Relaxed crystal structures

SnAsN3 (P21), relaxed in HSE06:
{"group": "P2_1", "cell": {"a": 5.793, "b": 5.129, "c": 5.883, "beta": 119.26}, "sites": [["Sn", "2a", 0.1874, 0, 0.2131], ["As", "2a", 0.4906, 0.5177, 0.1487], ["N", "2a", 0.1714, 0.6318, 0.0777], ["N", "2a", 0.272, 0.135, 0.5563], ["N", "2a", 0.4377, 0.1702, 0.0885]]}

SnPN3 (P21), relaxed in HSE06:
{"group": "P2_1", "cell": {"a": 5.572, "b": 4.857, "c": 5.732, "beta": 118.56}, "sites": [["Sn", "2a", 0.1968, 0, 0.2235], ["P", "2a", 0.4837, 0.5161, 0.1394], ["N", "2a", 0.178, 0.611, 0.0831], ["N", "2a", 0.2919, 0.1168, 0.5808], ["N", "2a", 0.4498, 0.177, 0.0816]]}

GeAsN3 (P21), relaxed in HSE06:
{"group": "P2_1", "cell": {"a": 5.56, "b": 4.97, "c": 5.542, "beta": 119.78}, "sites": [["Ge", "2a", 0.1717, 0, 0.1801], ["As", "2a", 0.4991, 0.5086, 0.1708], ["N", "2a", 0.1665, 0.6457, 0.0805], ["N", "2a", 0.2452, 0.1072, 0.5125], ["N", "2a", 0.4207, 0.156, 0.0814]]}
